Relaxed surfaces of Ca2InPN4 (Pmn21)

Miller indices refer to the conventional cell with roughly a = 6.6 Å, b = 6.3 Å, c = 5.3 Å. A slab's termination, or an adsorbate's site, needn't be the most stable one. Unless it was free, the lattice is the bulk crystal's, which may come from another functional.

A (110) slab (12 Ca, 6 In, 24 N and 6 P atoms), relaxed in LDA:
48
Lattice="5.3204 0 0 0 9.092 0 0 0 27.6699" pbc="T T F"
Ca 2.578 6.717 7.662
N 2.004 8.825 8.042
N 4.912 6.299 8.058
In 5.284 8.416 8.154
Ca 0.006 3.02 8.324
N 4.24 1.045 8.681
P 2.635 0.845 9.092
N 1.882 2.277 9.165
P 0.165 6.046 9.638
N 1.803 6.13 9.611
Ca 2.681 4.177 10.136
N 5.02 4.518 10.066
N 4.964 7.321 10.571
N 2.533 0.306 10.681
Ca 0.13 0.664 10.696
In 2.82 7.353 11.005
In 0.178 3.906 12.122
Ca 2.739 1.881 12.357
N 2.29 4.159 12.381
N 5.138 1.802 12.647
Ca 0.067 7.295 12.914
N 2.39 6.839 13.099
N 4.519 5.283 13.316
P 2.886 5.275 13.427
P 0.226 1.456 14.243
N 1.859 1.449 14.354
N 5.05 8.984 14.571
Ca 2.728 8.528 14.756
N 2.478 4.929 15.023
N 4.951 2.572 15.289
Ca 0.079 4.85 15.313
In 2.838 2.826 15.548
In 0.16 8.47 16.665
Ca 2.79 6.067 16.973
N 5.193 6.426 16.989
N 2.304 8.502 17.099
Ca 0.021 2.554 17.533
N 2.36 2.213 17.604
P 2.825 0.685 18.032
N 4.464 0.601 18.059
N 4.542 4.454 18.505
P 5.296 5.886 18.578
N 1.58 5.687 18.989
Ca 2.666 3.711 19.346
In 2.624 7.408 19.516
N 2.252 0.432 19.612
N 4.664 6.998 19.628
Ca 5.239 0.015 20.008

A (210) slab (16 Ca, 8 In, 32 N and 8 P atoms), relaxed in LDA:
64
Lattice="5.3204 0 0 0 14.2085 0 0 0 25.3673" pbc="T T F"
Ca 0.006 14.047 7.548
Ca 0.14 7.012 7.736
N 1.709 10.654 7.713
N 2.246 14.09 7.658
N 1.951 4.104 8.335
P 0.25 10.573 8.254
N 4.772 11.915 8.484
Ca 2.622 1.826 8.628
In 5.292 3.622 8.602
In 2.653 12.367 8.636
N 4.237 5.41 8.679
N 5.033 9.128 8.691
Ca 2.695 8.966 8.8
N 1.963 6.837 8.896
N 5.005 1.589 9.139
P 2.629 5.367 9.124
P 0.23 1.803 10.74
N 1.857 1.838 10.741
Ca 0.101 5.554 10.726
Ca 0.018 12.612 10.668
N 2.519 5.235 10.781
N 2.356 12.236 10.884
In 0.151 9.115 10.981
N 2.238 9.491 10.959
N 5.007 3.276 11.271
N 5.051 0.505 11.618
In 2.872 3.402 11.645
Ca 2.677 7.32 11.627
N 4.47 10.791 11.64
P 2.83 10.851 11.661
Ca 2.733 0.142 11.813
N 5.032 7.324 12.09
N 2.372 10.968 13.277
Ca 0.073 3.942 13.555
In 0.212 0.682 13.722
N 2.391 3.578 13.749
P 0.17 7.441 13.706
N 1.81 7.501 13.727
Ca 0.017 10.971 13.74
N 2.347 0.807 14.096
N 4.898 8.8 14.408
In 2.811 9.177 14.386
N 5.016 6.056 14.483
N 4.517 2.245 14.626
P 2.891 2.28 14.627
Ca 2.761 12.737 14.641
N 5.179 13.057 14.586
Ca 2.678 5.679 14.699
N 2.345 2.494 16.228
P 5.289 12.925 16.244
N 4.623 11.454 16.472
Ca 0.034 9.326 16.568
Ca 5.283 2.257 16.74
In 5.313 5.924 16.731
N 2.373 9.164 16.676
N 1.577 12.882 16.688
In 2.632 0.461 16.765
N 2.112 6.376 16.883
N 4.611 14.188 17.033
P 2.91 7.719 17.114
Ca 2.801 11.279 17.631
N 4.906 4.202 17.71
N 4.369 7.637 17.654
Ca 2.666 4.244 17.819

A (120) slab (16 Ca, 8 In, 32 N and 8 P atoms), relaxed in LDA with the first 24 atoms held:
64
Lattice="5.3204 0 0 0 14.541 0 0 0 27.2626" pbc="T T F"
Ca 2.66 4.879 11.796
N 5.014 5.212 11.757
P 0.133 6.822 11.988
N 1.759 6.872 12.092
N 4.42 10.621 12.33
P 2.793 10.671 12.434
Ca 5.32 12.614 12.626
N 2.354 12.281 12.665
Ca 2.66 1.98 13.191
N 5.014 1.742 13.427
N 4.844 7.484 13.364
In 0.081 3.929 13.533
In 2.741 7.66 13.73
N 2.354 9.847 13.836
N 2.183 4.105 13.899
Ca 5.32 9.609 14.072
Ca 2.66 13.516 14.637
N 5.014 13.849 14.598
P 0.133 0.918 14.828
N 1.759 0.968 14.933
N 4.42 4.717 15.17
P 2.793 4.767 15.275
N 2.354 6.377 15.505
Ca 5.32 6.71 15.466
Ca 2.551 13.929 7.434
N 4.825 13.414 7.74
In 5.262 0.817 8.433
N 1.972 1.263 8.47
Ca 2.67 10.78 8.913
N 4.961 11.027 9.006
P 0.103 12.603 9.102
N 1.76 12.713 9.086
N 4.222 2.224 9.53
Ca 0.012 4.182 9.746
P 2.609 1.936 9.841
N 1.907 3.291 10.38
Ca 2.669 7.876 10.426
N 4.935 13.454 10.452
N 4.996 7.625 10.582
In 0.069 9.776 10.701
In 2.778 13.408 10.818
N 2.203 10.005 11.026
N 2.47 0.901 11.151
Ca 0.054 1.136 11.294
Ca 2.714 10.453 15.969
N 5.131 10.688 16.112
N 4.863 1.584 16.237
In 0.117 12.722 16.444
In 2.729 1.813 16.561
N 2.336 3.964 16.681
Ca 0.009 3.713 16.836
N 2.275 12.676 16.811
N 4.567 8.298 16.883
P 5.269 9.653 17.422
Ca 2.672 7.407 17.516
N 1.562 9.365 17.733
N 4.42 13.417 18.177
P 2.763 13.527 18.161
N 2.301 0.562 18.256
Ca 0.01 0.809 18.349
N 4.632 10.326 18.793
In 2.602 10.772 18.83
N 2.165 12.716 19.523
Ca 5.211 12.201 19.829

A (010) slab (8 Ca, 4 In, 16 N and 4 P atoms), relaxed in LDA:
32
Lattice="5.3204 0 0 0 6.5518 0 0 0 25.4252" pbc="T T F"
Ca 2.664 1.643 7.558
Ca 2.664 4.908 7.558
N 4.966 1.368 7.676
N 4.966 5.184 7.676
P 0.104 0 8.518
N 1.763 0 8.631
In 0.066 3.276 8.652
N 2.218 3.276 9.043
N 4.867 0 10.082
In 2.757 0 10.462
N 4.436 3.276 10.504
P 2.815 3.276 10.596
N 2.349 1.926 11.482
N 2.349 4.626 11.482
Ca 0.011 1.609 11.623
Ca 0.011 4.943 11.623
Ca 2.671 1.667 13.802
Ca 2.671 4.885 13.802
N 5.01 1.35 13.943
N 5.01 5.202 13.943
P 0.155 0 14.83
N 1.776 0 14.921
In 0.097 3.276 14.963
N 2.207 3.276 15.343
N 4.878 0 16.382
In 2.726 0 16.773
N 4.423 3.276 16.794
P 2.764 3.276 16.907
N 2.306 1.908 17.75
N 2.306 4.644 17.75
Ca 0.004 1.632 17.867
Ca 0.004 4.919 17.867
